Relaxed surfaces of Sr5Na3V4Nb4O24 (C2)

Miller indices refer to the conventional cell with roughly a = 11.0 Å, b = 11.0 Å, c = 9.5 Å, beta = 125.4°. A slab's termination, or an adsorbate's site, needn't be the most stable one. Unless it was free, the lattice is the bulk crystal's, which may come from another functional.

A (001) slab (6 Na, 8 Nb, 48 O, 10 Sr and 8 V atoms, net moment 10 μB), relaxed in r2SCAN with the first 40 atoms held:
80
Lattice="7.8498 0 0 0.0297 7.8497 0 0 0 29.2669" pbc="T T F"
O 4.066 5.893 11.612
O 2 7.791 11.586
O 0.12 1.961 11.665
O 5.967 3.873 11.691
V 3.841 3.947 11.772
Nb 3.994 7.825 11.775
O 3.844 1.96 11.904
V 7.735 3.922 11.859
O 2.056 4 11.914
Nb 0.047 7.818 11.864
O 5.898 0.115 12.019
O 7.829 5.883 11.989
Sr 1.921 2.001 13.732
O 4.097 4.084 13.715
O 0.179 0.137 13.785
Na 5.958 2.006 13.75
O 7.762 3.803 13.75
Na 1.877 5.76 13.75
Sr 5.968 5.818 13.768
O 3.754 7.63 13.75
O 4.067 1.953 15.482
O 1.993 3.862 15.511
V 0.031 3.776 15.641
Nb 3.927 3.922 15.636
O 0.117 5.946 15.586
O 5.934 7.742 15.597
Nb 3.92 0.02 15.725
V 0.071 7.731 15.728
O 7.825 2.008 15.809
O 5.921 4.018 15.835
O 1.989 0.099 15.888
O 3.908 5.876 15.914
Na 1.88 1.847 17.641
Sr 5.957 1.903 17.624
O 3.774 3.734 17.641
O 0.167 4.082 17.604
Sr 5.965 5.916 17.641
O 7.785 7.729 17.641
O 4.109 0.125 17.678
Sr 1.951 5.924 17.659
O 0.047 5.91 7.522
O 5.905 0.076 7.663
O 3.95 2.148 7.763
O 0.032 1.98 7.945
O 1.97 3.973 7.892
O 3.962 5.85 7.922
V 3.981 7.701 7.878
Nb 7.817 7.801 7.937
O 1.949 0.006 7.987
V 3.962 3.875 7.996
Nb 0.028 3.984 8.011
O 5.95 3.952 8.008
Sr 2.074 1.966 9.736
O 4.065 0.148 9.804
Sr 5.818 2.018 9.802
O 3.869 3.811 9.838
O 0.141 4.108 9.849
Na 5.725 5.727 9.797
Sr 2.138 5.84 9.796
O 7.675 7.653 9.788
O 5.922 3.951 19.342
O 0.036 1.934 19.436
O 3.963 5.878 19.394
O 1.997 0.023 19.477
Nb 0.055 3.882 19.633
O 0.073 5.879 19.636
V 0.076 7.82 19.611
O 5.929 7.756 19.647
Nb 3.985 3.876 19.707
V 4.01 7.8 19.699
O 4.026 1.93 19.794
O 2.008 3.866 19.846
Na 2.104 5.988 21.13
Na 6.059 1.882 21.185
Sr 1.954 1.737 21.299
O 0.069 0.07 21.383
Sr 5.988 5.921 21.391
O 3.866 7.67 21.43
O 7.604 3.808 21.494
O 4.19 4.159 21.542

A (001) slab (6 Na, 8 Nb, 48 O, 10 Sr and 8 V atoms, net moment 10 μB), relaxed in r2SCAN with the first 31 atoms held:
80
Lattice="7.8498 0 0 0.0297 7.8497 0 0 0 29.2735" pbc="T T F"
O 4.067 1.953 13.359
O 1.993 3.862 13.389
V 0.031 3.776 13.519
Nb 3.927 3.922 13.514
O 0.117 5.946 13.464
O 5.934 7.742 13.474
Nb 3.92 0.02 13.603
V 0.071 7.731 13.606
O 7.825 2.008 13.687
O 5.921 4.018 13.713
O 1.989 0.099 13.766
O 3.908 5.876 13.792
Na 1.88 1.847 15.518
Sr 5.957 1.903 15.501
O 3.774 3.734 15.518
O 0.167 4.082 15.482
Sr 1.951 5.924 15.536
Sr 5.965 5.916 15.518
O 7.785 7.729 15.518
O 4.109 0.125 15.555
O 5.917 3.859 17.245
O 0.133 1.962 17.271
O 4.066 5.88 17.324
V 7.757 0.016 17.431
Nb 0.061 3.894 17.434
O 2.064 7.791 17.35
Nb 3.963 3.886 17.523
V 3.832 7.84 17.518
O 5.973 0.068 17.573
O 3.896 1.952 17.648
O 7.791 5.878 17.563
O 3.976 0.273 7.709
O 7.787 0.154 7.759
O 3.795 3.733 7.764
Sr 2.022 1.998 7.939
Sr 5.908 1.999 7.907
O 0.088 3.897 7.891
Na 6.049 5.622 8.049
Sr 2.038 5.653 7.961
O 4.15 5.871 9.437
O 2.019 7.664 9.53
V 4.043 3.881 9.64
Nb 4.002 7.798 9.594
O 0.217 1.969 9.729
O 5.841 3.757 9.657
V 0.08 3.88 9.726
O 7.752 5.877 9.724
Nb 0.05 7.812 9.671
O 5.898 0.182 9.828
O 3.774 1.934 9.841
O 2.023 4.031 9.788
O 7.772 3.874 11.614
O 4.057 4.119 11.62
O 3.802 7.607 11.641
O 0.145 0.089 11.667
Na 6.012 1.941 11.661
Sr 1.944 1.958 11.657
Na 1.949 5.766 11.653
Sr 5.986 5.832 11.662
O 1.981 4.019 17.733
O 0.126 0.189 19.416
O 3.896 7.732 19.418
Na 5.725 1.794 19.487
Sr 2.086 1.902 19.487
O 7.65 3.688 19.472
O 4.133 4.028 19.465
Sr 5.848 5.931 19.488
Na 2.15 5.826 19.709
Nb 0.03 0.012 21.245
O 5.935 0.019 21.239
V 3.952 7.735 21.243
O 3.969 1.964 21.331
O 1.973 3.913 21.277
Nb 7.843 3.857 21.321
O 1.98 0.091 21.39
V 4.002 3.741 21.352
O 0.056 5.909 21.365
O 3.972 6.059 21.52
O 5.925 4.029 21.579
O 0.022 1.982 21.732

A (010) slab (6 Na, 8 Nb, 48 O, 10 Sr and 8 V atoms, net moment 10 μB), relaxed in r2SCAN with the first 32 atoms held:
80
Lattice="9.547 0 0 3.128 9.0315 0 0 0 26.4526" pbc="T T F"
O 0 0 11.54
Na 1.564 4.516 11.626
O 6.338 4.516 11.639
V 4.723 3.485 11.737
V 7.952 5.546 11.737
Nb 1.619 1.182 11.781
Sr 7.889 2.303 11.794
Sr 4.786 6.728 11.794
Nb 11.056 7.849 11.781
Na 4.774 0 11.868
O 3.188 2.291 12.015
O 9.487 6.741 12.015
O 10.13 2.161 13.146
O 2.545 6.871 13.146
O 5.689 2.266 13.192
O 6.986 6.765 13.192
O 7.314 0.025 13.261
O 8.528 4.459 13.27
O 4.147 4.572 13.27
O 5.361 9.006 13.261
O 1.564 4.516 14.275
O 4.774 0 14.413
Na 6.338 4.516 14.428
V 6.255 1.179 14.479
V 6.42 7.852 14.479
Sr 0 0 14.632
Sr 3.198 2.185 14.565
Nb 9.483 3.397 14.583
Nb 3.192 5.635 14.583
Sr 9.477 6.846 14.565
O 7.926 2.218 14.791
O 4.749 6.814 14.791
O 8.648 4.47 7.925
O 4.027 4.561 7.925
O 2.146 0.204 7.963
O 10.529 8.827 7.963
O 4.774 0 8.576
Sr 3.126 2.348 8.829
Sr 9.549 6.684 8.829
Na 0 0 8.918
Nb 6.492 0.952 9.047
O 1.564 4.516 8.955
Sr 6.338 4.516 9.049
Nb 6.183 8.079 9.047
V 9.468 3.579 9.112
V 3.207 5.452 9.112
O 7.921 2.262 9.179
O 4.754 6.769 9.179
O 5.31 2.401 9.921
O 7.365 6.63 9.921
O 1 2.139 10.172
O 11.675 6.893 10.172
O 8.922 4.408 10.608
O 3.753 4.623 10.608
O 6.792 0.094 10.662
O 5.883 8.938 10.662
O 0.998 2.144 15.703
O 5.417 2.423 15.739
O 7.258 6.608 15.739
O 11.677 6.887 15.703
O 6.956 0.063 16.157
O 8.941 4.319 16.217
O 3.734 4.713 16.217
O 5.719 8.968 16.157
O 0 0 17.115
V 1.521 1.269 17.223
V 11.154 7.762 17.223
Na 4.774 0 17.335
Sr 8.011 2.095 17.335
Sr 4.664 6.936 17.335
O 3.178 2.335 17.402
Nb 4.886 3.122 17.353
Na 1.564 4.516 17.448
Nb 7.789 5.91 17.353
O 9.497 6.697 17.402
O 6.338 4.516 17.559
O 5.757 1.959 18.415
O 0.76 2.196 18.389
O 2.368 6.836 18.389
O 6.918 7.072 18.415
